Relaxed structures: Pbcn W2C(101) on R-3m GaGeTe(0001)

2 cells of W2C(101) on 6 of GaGeTe(0001), with [10-1] along [10-10]; the film is strained by +0.3% and +0.2% in the plane and −0.1% along its normal. The learned potential PET-MAD placed the film on the substrate, for up to three pairs of terminations. DFT then relaxed up to 6 Å on each side of the interface, with the rest of the substrate held and the rest of the film rigid, and the same atoms of each slab alone.

The interface (28 C, 24 Ga, 24 Ge, 24 Te and 56 W atoms), relaxed in r2SCAN+rVV10:
156
Lattice="0 7.0215 0 -12.1616 0 0 0 0 48" pbc="T T F"
Te -12.154 0.002 7.322
Te -8.1 0.002 7.322
Te -4.046 0.002 7.322
Te -10.127 3.513 7.322
Te -6.073 3.513 7.322
Te -2.019 3.513 7.322
Ga -10.128 1.173 8.579
Ga -6.074 1.173 8.579
Ga -2.021 1.173 8.579
Ga -12.155 4.684 8.579
Ga -8.101 4.684 8.579
Ga -4.047 4.684 8.579
Ge -10.134 1.17 11.002
Ge -6.08 1.17 11.002
Ge -2.026 1.17 11.002
Ge -8.107 4.681 11.002
Ge -4.053 4.681 11.002
Ge 0.001 4.681 11.002
Ge -8.108 2.341 11.814
Ge -4.054 2.341 11.814
Ge 0 2.341 11.814
Ge -10.135 5.851 11.814
Ge -6.081 5.851 11.814
Ge -2.027 5.851 11.814
Ga -8.108 2.341 14.238
Ga -4.054 2.341 14.238
Ga 0 2.341 14.238
Ga -10.135 5.851 14.238
Ga -6.081 5.851 14.238
Ga -2.027 5.851 14.238
Te -8.108 0 15.498
Te -4.054 0 15.498
Te 0 0 15.498
Te -10.135 3.511 15.498
Te -6.081 3.511 15.498
Te -2.027 3.511 15.498
Te -8.108 2.341 19.064
Te -4.054 2.341 19.064
Te 0 2.341 19.064
Te -10.135 5.851 19.064
Te -6.081 5.851 19.064
Te -2.027 5.851 19.064
Ga -8.108 0 20.324
Ga -4.054 0 20.324
Ga 0 0 20.324
Ga -10.135 3.511 20.324
Ga -6.081 3.511 20.324
Ga -2.027 3.511 20.324
Ge -8.108 0 22.748
Ge -4.054 0 22.748
Ge 0 0 22.748
Ge -10.135 3.511 22.748
Ge -6.081 3.511 22.748
Ge -2.027 3.511 22.748
Ge -10.116 1.147 23.447
Ge -6.067 1.162 23.53
Ge -8.105 4.683 23.503
Ge -4.059 4.672 23.543
Ge -12.158 4.64 23.648
Ge -2.072 1.176 23.657
Ga -10.488 1.748 25.738
Ga -0.179 3.379 25.831
Ga -7.95 5.202 25.906
Ga -6.11 1.301 25.981
Ga -3.893 4.845 26.014
Ga -1.999 1.734 26.134
Te -8.221 2.66 26.835
Te -1.706 6.114 26.983
Te -10.113 6.409 27.023
Te -5.879 6.121 27.5
Te -4.46 2.705 27.603
Te -11.803 3.788 28.498
W -2.724 0.933 28.765
W -9.003 1.06 28.975
W -10.244 5.793 29.777
W -1.15 5.809 29.806
W -4.1 6.022 29.819
C -7.222 0.975 29.932
C -8.68 4.458 29.868
C -2.763 4.47 29.878
C -1.109 0.911 29.967
W -7.199 5.891 29.977
W -10.086 2.964 30.434
W -4.104 2.966 30.367
W -7.328 2.982 30.491
W -1.337 2.963 30.463
W -11.885 0.677 31.482
W -8.767 0.696 31.544
W -5.842 0.691 31.525
W -2.701 0.771 31.525
C -11.807 2.786 31.752
C -5.692 2.797 31.768
C -10.312 6.293 31.794
C -4.218 6.335 31.817
W -11.84 4.891 32.062
W -8.772 4.863 32.104
W -5.744 4.899 32.06
W -2.702 4.867 32.077
W -10.29 2.675 33.22
W -4.207 2.683 33.225
W -7.226 2.644 33.264
W -1.143 2.647 33.264
C -1.157 4.738 33.545
C -8.789 1.239 33.572
C -2.701 1.238 33.571
C -7.212 4.732 33.552
W -7.243 6.829 33.832
W -1.133 6.835 33.795
W -10.279 6.782 33.854
W -4.193 6.798 33.861
W -11.803 4.569 35.027
W -8.765 4.598 34.997
W -5.722 4.569 35.027
W -2.685 4.598 34.997
C -10.273 3.143 35.293
C -4.192 3.143 35.293
C -11.838 6.653 35.296
C -5.758 6.653 35.296
W -11.805 1.716 35.566
W -8.765 1.688 35.597
W -5.724 1.716 35.566
W -2.684 1.688 35.597
W -10.27 6.541 36.714
W -4.189 6.541 36.714
W -7.225 6.5 36.783
W -1.144 6.5 36.783
C -7.229 1.563 37.058
C -1.148 1.563 37.058
C -8.779 5.093 37.051
C -2.699 5.093 37.051
W -10.296 3.644 37.335
W -7.255 3.644 37.286
W -4.215 3.644 37.335
W -1.174 3.644 37.286
W -8.795 1.372 38.548
W -2.714 1.372 38.548
W -11.811 1.356 38.578
W -5.73 1.356 38.578
C -11.813 3.487 38.765
C -5.733 3.487 38.765
C -10.288 6.986 38.891
C -4.207 6.986 38.891
W -11.808 5.6 38.964
W -5.727 5.6 38.964
W -8.825 5.505 39.095
W -2.744 5.505 39.095
W -10.086 3.244 39.993
W -4.005 3.244 39.993
W -7.245 3.506 40.143
W -1.164 3.506 40.143
W -7.295 0.516 40.481
W -1.214 0.516 40.481
C -7.161 5.497 40.544
C -1.08 5.497 40.544
C -8.632 2.025 40.697
C -2.551 2.025 40.697

The strained slab of Pbcn W2C(101) alone (28 C and 56 W atoms), relaxed in r2SCAN+rVV10:
84
Lattice="0 7.0215 0 -12.1616 0 0 0 0 25.6" pbc="T T F"
W -9.14 1.022 6.954
W -3.061 1.022 6.955
C -8.71 4.426 7.633
C -2.629 4.426 7.633
C -7.261 0.979 7.743
C -1.181 0.979 7.743
W -10.191 5.845 7.779
W -4.111 5.845 7.779
W -7.234 5.874 7.927
W -1.154 5.874 7.928
W -10.09 3.016 8.41
W -7.357 3.002 8.379
W -4.01 3.017 8.41
W -1.276 3.002 8.38
W -11.864 0.733 9.303
W -5.783 0.733 9.302
W -8.781 0.762 9.438
W -2.701 0.762 9.438
C -11.794 2.819 9.684
C -5.713 2.819 9.685
C -10.304 6.321 9.743
C -4.223 6.321 9.744
W -11.874 4.924 9.942
W -5.793 4.925 9.943
W -8.774 4.874 10.035
W -2.693 4.873 10.035
W -10.295 2.682 11.149
W -4.214 2.682 11.149
W -7.218 2.668 11.183
W -1.137 2.669 11.183
C -8.777 1.261 11.497
C -2.696 1.261 11.497
C -7.214 4.755 11.466
C -1.133 4.756 11.466
W -10.286 6.823 11.772
W -4.205 6.823 11.772
W -7.217 6.852 11.757
W -1.136 6.852 11.756
W -11.788 4.585 12.949
W -8.751 4.613 12.919
W -5.707 4.585 12.949
W -2.67 4.613 12.919
C -10.258 3.158 13.215
C -4.177 3.158 13.215
C -11.824 6.668 13.219
C -5.743 6.668 13.219
W -11.79 1.731 13.488
W -8.751 1.703 13.519
W -5.709 1.731 13.488
W -2.67 1.703 13.519
W -10.255 6.557 14.637
W -4.175 6.557 14.637
W -7.21 6.515 14.705
W -1.129 6.515 14.705
C -7.214 1.578 14.981
C -1.134 1.578 14.981
C -8.765 5.109 14.973
C -2.684 5.109 14.973
W -7.24 3.659 15.209
W -1.159 3.659 15.209
W -10.281 3.659 15.258
W -4.2 3.659 15.258
W -11.796 1.372 16.5
W -8.78 1.387 16.47
W -5.716 1.372 16.5
W -2.699 1.387 16.47
C -11.799 3.502 16.687
C -5.718 3.502 16.687
C -10.273 7.001 16.813
C -4.192 7.001 16.813
W -11.793 5.616 16.886
W -5.712 5.616 16.886
W -8.81 5.521 17.017
W -2.729 5.521 17.017
W -10.071 3.26 17.915
W -3.99 3.26 17.915
W -7.23 3.521 18.065
W -1.149 3.521 18.065
W -7.28 0.531 18.403
W -1.199 0.531 18.403
C -7.146 5.512 18.467
C -1.066 5.512 18.467
C -8.617 2.04 18.619
C -2.537 2.04 18.619

The interface (28 C, 24 Ga, 24 Ge, 24 Te and 56 W atoms), relaxed in r2SCAN+rVV10:
156
Lattice="0 7.0215 0 -12.1616 0 0 0 0 48" pbc="T T F"
Te -12.154 0.002 7.374
Te -8.1 0.002 7.374
Te -4.046 0.002 7.374
Te -10.127 3.513 7.374
Te -6.073 3.513 7.374
Te -2.019 3.513 7.374
Ga -10.128 1.173 8.63
Ga -6.074 1.173 8.63
Ga -2.021 1.173 8.63
Ga -12.155 4.684 8.63
Ga -8.101 4.684 8.63
Ga -4.047 4.684 8.63
Ge -10.134 1.17 11.053
Ge -6.08 1.17 11.053
Ge -2.026 1.17 11.053
Ge -8.107 4.681 11.053
Ge -4.053 4.681 11.053
Ge 0.001 4.681 11.053
Ge -8.108 2.341 11.866
Ge -4.054 2.341 11.866
Ge 0 2.341 11.866
Ge -10.135 5.851 11.866
Ge -6.081 5.851 11.866
Ge -2.027 5.851 11.866
Ga -8.108 2.341 14.29
Ga -4.054 2.341 14.29
Ga 0 2.341 14.29
Ga -10.135 5.851 14.29
Ga -6.081 5.851 14.29
Ga -2.027 5.851 14.29
Te -8.108 0 15.55
Te -4.054 0 15.55
Te 0 0 15.55
Te -10.135 3.511 15.55
Te -6.081 3.511 15.55
Te -2.027 3.511 15.55
Te -8.108 2.341 19.116
Te -4.054 2.341 19.116
Te 0 2.341 19.116
Te -10.135 5.851 19.116
Te -6.081 5.851 19.116
Te -2.027 5.851 19.116
Ga -8.108 0 20.376
Ga -4.054 0 20.376
Ga 0 0 20.376
Ga -10.135 3.511 20.376
Ga -6.081 3.511 20.376
Ga -2.027 3.511 20.376
Ge -8.108 0 22.8
Ge -4.054 0 22.8
Ge 0 0 22.8
Ge -10.135 3.511 22.8
Ge -6.081 3.511 22.8
Ge -2.027 3.511 22.8
Ge -2.028 1.131 23.562
Ge -10.132 1.17 23.591
Ge -6.084 1.159 23.612
Ge -12.158 4.685 23.595
Ge -8.107 4.672 23.597
Ge -4.055 4.683 23.637
Ga -2.031 1.082 25.998
Ga -10.201 1.184 26.035
Ga -8.073 4.762 26.044
Ga -0.266 5.052 26.034
Ga -6.098 1.074 26.076
Ga -3.777 4.944 26.113
Te -4.024 2.43 27.093
Te -0.092 2.548 27.07
Te -10.095 5.913 27.326
Te -8.142 2.4 27.352
Te -6.096 5.806 27.453
Te -1.995 6.193 27.925
C -11.146 0.708 29.686
C -5.091 0.721 29.714
W -0.575 1.973 29.724
W -6.73 1.973 29.765
W -3.65 2.245 29.83
W -9.677 2.199 29.859
C -9.687 4.187 29.864
C -3.625 4.245 29.866
W -9.796 6.194 30.148
W -3.704 6.23 30.235
W -6.57 6.337 30.272
W -0.474 6.324 30.329
W -11.315 4.086 31.253
W -5.26 4.106 31.257
W -8.231 4.038 31.384
W -2.162 4.027 31.38
C -0.597 2.576 31.649
C -8.234 6.124 31.557
C -2.146 6.117 31.599
C -6.678 2.577 31.674
W -11.23 1.114 31.91
W -5.147 1.11 31.937
W -8.242 1.16 31.892
W -2.151 1.171 31.9
W -6.678 5.972 33.05
W -9.686 5.937 33.115
W -3.615 5.931 33.115
W -0.599 5.961 33.059
C -11.252 4.516 33.319
C -5.179 4.512 33.32
C -9.704 1.006 33.386
C -3.614 1.006 33.386
W -6.653 3.049 33.689
W -0.575 3.045 33.679
W -9.711 3.104 33.667
W -3.618 3.109 33.654
W -8.194 0.835 34.845
W -2.113 0.835 34.845
W -11.237 0.864 34.816
W -5.156 0.864 34.816
C -8.229 2.918 35.115
C -2.148 2.918 35.115
C -6.664 6.43 35.112
C -0.583 6.43 35.112
W -11.237 4.975 35.416
W -8.195 5.003 35.385
W -5.156 4.975 35.416
W -2.115 5.003 35.385
W -9.71 2.752 36.6
W -6.673 2.804 36.557
W -3.629 2.752 36.6
W -0.592 2.804 36.557
C -9.698 4.853 36.829
C -3.617 4.853 36.829
C -11.259 1.359 36.897
C -5.178 1.359 36.897
W -9.72 6.945 37.12
W -3.639 6.945 37.12
W -6.669 6.92 37.158
W -0.589 6.92 37.158
W -11.204 4.728 38.311
W -5.123 4.728 38.311
W -8.239 4.692 38.356
W -2.158 4.692 38.356
C -6.658 3.273 38.591
C -0.577 3.273 38.591
C -8.218 6.781 38.613
C -2.137 6.781 38.613
W -8.201 1.824 38.852
W -2.12 1.824 38.852
W -11.278 1.771 38.984
W -5.198 1.771 38.984
W -6.514 6.515 39.852
W -0.433 6.515 39.852
W -9.817 6.711 39.965
W -3.736 6.711 39.965
C -9.671 1.694 40.397
C -3.591 1.694 40.397
W -9.623 3.715 40.394
W -3.542 3.715 40.394
W -6.695 3.933 40.479
W -0.614 3.933 40.479
C -11.115 5.194 40.627
C -5.034 5.194 40.627

The strained slab of Pbcn W2C(101) alone (28 C and 56 W atoms), relaxed in r2SCAN+rVV10:
84
Lattice="0 7.0215 0 -12.1616 0 0 0 0 25.6" pbc="T T F"
C -11.113 0.672 7.202
C -5.032 0.672 7.202
W -6.684 1.915 7.457
W -0.603 1.915 7.457
C -9.671 4.222 7.484
C -3.59 4.222 7.484
W -9.692 2.193 7.57
W -3.611 2.194 7.57
W -9.82 6.195 7.928
W -3.739 6.195 7.928
W -6.496 6.369 8.078
W -0.415 6.369 8.078
W -11.319 4.093 8.939
W -5.238 4.093 8.939
W -8.222 4.066 9.031
W -2.141 4.066 9.031
C -6.681 2.595 9.333
C -0.6 2.595 9.333
C -8.222 6.14 9.275
C -2.142 6.14 9.275
W -11.229 1.126 9.577
W -5.149 1.126 9.577
W -8.262 1.196 9.574
W -2.181 1.196 9.575
W -6.694 5.961 10.745
W -0.613 5.961 10.745
W -9.712 5.949 10.774
W -3.631 5.949 10.774
C -11.263 4.518 11
C -5.182 4.518 11.001
C -9.71 1.017 11.075
C -3.629 1.017 11.075
W -9.718 3.118 11.35
W -6.658 3.053 11.36
W -3.637 3.118 11.351
W -0.577 3.053 11.36
W -8.199 0.84 12.53
W -2.118 0.84 12.53
W -11.242 0.869 12.501
W -5.161 0.869 12.501
C -8.234 2.924 12.8
C -2.154 2.924 12.8
C -6.669 6.435 12.797
C -0.588 6.435 12.797
W -11.242 4.98 13.101
W -8.2 5.008 13.069
W -5.161 4.98 13.101
W -2.12 5.008 13.069
W -6.678 2.81 14.241
W -0.597 2.81 14.241
W -9.715 2.757 14.285
W -3.635 2.757 14.285
C -9.703 4.858 14.514
C -3.622 4.858 14.514
C -11.264 1.364 14.582
C -5.183 1.364 14.582
W -9.726 6.95 14.804
W -6.675 6.925 14.843
W -3.645 6.95 14.804
W -0.594 6.925 14.843
W -11.21 4.733 15.996
W -8.244 4.698 16.041
W -5.129 4.733 15.996
W -2.163 4.698 16.041
C -6.663 3.278 16.276
C -0.582 3.278 16.276
C -8.223 6.786 16.298
C -2.142 6.786 16.298
W -8.206 1.829 16.537
W -2.126 1.829 16.537
W -11.284 1.776 16.669
W -5.203 1.776 16.669
W -6.519 6.52 17.537
W -0.438 6.52 17.537
W -9.822 6.716 17.65
W -3.741 6.716 17.65
C -9.677 1.699 18.082
C -3.596 1.699 18.082
W -9.628 3.721 18.079
W -3.547 3.721 18.079
W -6.7 3.939 18.164
W -0.62 3.939 18.164
C -11.12 5.199 18.311
C -5.039 5.199 18.311

The interface (28 C, 24 Ga, 24 Ge, 24 Te and 56 W atoms), relaxed in r2SCAN+rVV10:
156
Lattice="0 7.0215 0 -12.1616 0 0 0 0 48" pbc="T T F"
Te -12.154 0.002 7.086
Te -8.1 0.002 7.086
Te -4.046 0.002 7.086
Te -10.127 3.513 7.086
Te -6.073 3.513 7.086
Te -2.019 3.513 7.086
Ga -10.128 1.173 8.343
Ga -6.074 1.173 8.343
Ga -2.021 1.173 8.343
Ga -12.155 4.684 8.343
Ga -8.101 4.684 8.343
Ga -4.047 4.684 8.343
Ge -10.134 1.17 10.766
Ge -6.08 1.17 10.766
Ge -2.026 1.17 10.766
Ge -8.107 4.681 10.766
Ge -4.053 4.681 10.766
Ge 0.001 4.681 10.766
Ge -8.108 2.341 11.578
Ge -4.054 2.341 11.578
Ge 0 2.341 11.578
Ge -10.135 5.851 11.578
Ge -6.081 5.851 11.578
Ge -2.027 5.851 11.578
Ga -8.108 2.341 14.003
Ga -4.054 2.341 14.003
Ga 0 2.341 14.003
Ga -10.135 5.851 14.003
Ga -6.081 5.851 14.003
Ga -2.027 5.851 14.003
Te -8.108 0 15.263
Te -4.054 0 15.263
Te 0 0 15.263
Te -10.135 3.511 15.263
Te -6.081 3.511 15.263
Te -2.027 3.511 15.263
Te -8.108 2.341 18.829
Te -4.054 2.341 18.829
Te 0 2.341 18.829
Te -10.135 5.851 18.829
Te -6.081 5.851 18.829
Te -2.027 5.851 18.829
Ga -8.108 0 20.089
Ga -4.054 0 20.089
Ga 0 0 20.089
Ga -10.135 3.511 20.089
Ga -6.081 3.511 20.089
Ga -2.027 3.511 20.089
Ge -8.108 0 22.513
Ge -4.054 0 22.513
Ge 0 0 22.513
Ge -10.135 3.511 22.513
Ge -6.081 3.511 22.513
Ge -2.027 3.511 22.513
Ge -10.132 1.141 23.324
Ge -6.08 1.164 23.303
Ge -2.035 1.167 23.317
Ge -12.16 4.698 23.322
Ge -4.044 4.671 23.263
Ge -8.117 4.672 23.35
Ga -6.076 1.249 25.734
Ga -4.012 4.726 25.673
Ga -9.968 1.044 25.782
Ga -2.082 1.221 25.771
Ga -8.153 4.599 25.824
Ga -12.081 4.884 25.787
Te -12.065 2.415 26.757
Te -6.024 5.873 26.901
Te -4.095 2.468 27.06
Te -2.089 5.941 27.077
Te -8.043 2.296 27.165
Te -10.025 5.837 27.393
C -1.103 4.1 29.334
C -7.184 4.176 29.338
C -11.764 0.568 29.444
W -5.778 2.668 29.443
C -5.661 0.661 29.453
W -11.887 2.594 29.501
W -5.7 5.658 29.693
W -2.51 5.461 29.815
W -11.782 5.587 29.79
W -8.589 5.5 29.869
W -7.323 0.642 30.836
W -1.25 0.62 30.854
W -10.295 0.731 30.979
W -4.214 0.724 30.964
C -8.758 2.118 31.107
C -2.691 2.118 31.098
C -10.272 5.616 31.146
C -4.197 5.618 31.087
W -10.267 3.511 31.42
W -4.211 3.526 31.377
W -1.226 3.546 31.427
W -7.288 3.558 31.43
W -11.788 5.803 32.631
W -8.774 5.778 32.595
W -5.679 5.819 32.626
W -2.713 5.784 32.597
C -7.239 0.205 32.87
C -1.174 0.203 32.883
C -11.786 3.706 32.877
C -5.698 3.714 32.865
W -11.765 1.624 33.156
W -5.681 1.625 33.164
W -8.704 1.673 33.244
W -2.645 1.666 33.229
W -7.243 3.854 34.333
W -1.167 3.859 34.335
W -10.293 3.887 34.375
W -4.215 3.895 34.378
C -8.746 5.314 34.649
C -2.665 5.314 34.649
C -10.312 1.804 34.652
C -4.231 1.804 34.652
W -10.278 6.74 34.922
W -4.197 6.74 34.922
W -7.239 6.769 34.953
W -1.158 6.769 34.953
W -8.762 1.913 36.09
W -2.682 1.913 36.09
W -11.793 1.964 36.132
W -5.712 1.964 36.132
C -7.263 3.386 36.368
C -1.182 3.386 36.368
C -11.779 6.884 36.383
C -5.698 6.884 36.383
W -11.781 4.791 36.683
W -8.751 4.83 36.717
W -5.7 4.791 36.683
W -2.67 4.83 36.717
W -7.242 6.997 37.828
W -1.161 6.997 37.828
W -10.343 0.008 37.917
W -4.262 0.008 37.917
C -8.785 1.418 38.124
C -2.704 1.418 38.124
C -10.265 4.934 38.2
C -4.184 4.934 38.2
W -7.251 2.866 38.408
W -1.17 2.866 38.408
W -10.355 2.855 38.477
W -4.274 2.855 38.477
W -11.916 5.094 39.495
W -8.583 5.125 39.515
W -5.835 5.094 39.495
W -2.502 5.125 39.515
W -11.723 0.961 39.989
W -5.642 0.961 39.989
W -8.708 0.952 40.09
W -2.627 0.952 40.09
C -11.763 3.067 40.057
C -5.682 3.067 40.057
C -7.192 6.581 40.103
C -1.111 6.581 40.103
W -7.527 3.136 40.889
W -1.446 3.136 40.889

The strained slab of Pbcn W2C(101) alone (28 C and 56 W atoms), relaxed in r2SCAN+rVV10:
84
Lattice="0 7.0215 0 -12.1616 0 0 0 0 25.6" pbc="T T F"
C -7.107 4.168 6.95
C -1.026 4.168 6.95
C -11.732 0.619 7.177
C -5.652 0.619 7.177
W -11.843 2.657 7.232
W -5.761 2.657 7.232
W -11.792 5.616 7.568
W -5.711 5.616 7.567
W -8.582 5.397 7.664
W -2.502 5.397 7.664
W -7.302 0.616 8.594
W -1.221 0.616 8.594
W -10.251 0.685 8.664
W -4.17 0.685 8.664
C -8.74 2.091 8.822
C -2.659 2.091 8.822
C -10.268 5.599 8.909
C -4.188 5.6 8.909
W -10.249 3.493 9.117
W -7.252 3.509 9.091
W -4.168 3.493 9.117
W -1.171 3.509 9.091
W -8.771 5.784 10.347
W -2.69 5.784 10.347
W -11.775 5.782 10.363
W -5.694 5.782 10.363
C -7.232 0.194 10.619
C -1.151 0.194 10.619
C -11.771 3.686 10.601
C -5.69 3.686 10.601
W -11.748 1.612 10.897
W -5.667 1.612 10.897
W -8.706 1.652 10.963
W -2.625 1.652 10.963
W -7.242 3.827 12.06
W -1.161 3.827 12.06
W -10.281 3.872 12.111
W -4.2 3.872 12.111
C -10.299 1.786 12.386
C -4.218 1.786 12.386
C -8.733 5.296 12.383
C -2.652 5.296 12.383
W -10.265 6.722 12.656
W -4.184 6.722 12.656
W -7.225 6.751 12.687
W -1.145 6.751 12.687
W -8.749 1.895 13.825
W -2.668 1.895 13.825
W -11.78 1.946 13.867
W -5.699 1.946 13.867
C -7.25 3.367 14.103
C -1.169 3.367 14.103
C -11.766 6.866 14.118
C -5.685 6.866 14.118
W -11.768 4.773 14.418
W -5.687 4.773 14.418
W -8.738 4.812 14.451
W -2.657 4.812 14.451
W -7.229 6.979 15.562
W -1.148 6.979 15.562
W -10.33 7.011 15.651
W -4.249 7.011 15.651
C -8.772 1.4 15.859
C -2.691 1.4 15.859
C -10.252 4.916 15.934
C -4.171 4.916 15.934
W -7.238 2.848 16.142
W -1.157 2.848 16.142
W -10.341 2.837 16.211
W -4.261 2.837 16.211
W -11.903 5.076 17.229
W -8.57 5.107 17.25
W -5.822 5.076 17.229
W -2.489 5.107 17.25
W -11.71 0.943 17.724
W -5.629 0.943 17.724
W -8.695 0.934 17.824
W -2.614 0.934 17.824
C -11.75 3.049 17.791
C -5.669 3.049 17.791
C -7.179 6.563 17.837
C -1.098 6.563 17.837
W -7.513 3.118 18.623
W -1.433 3.118 18.623
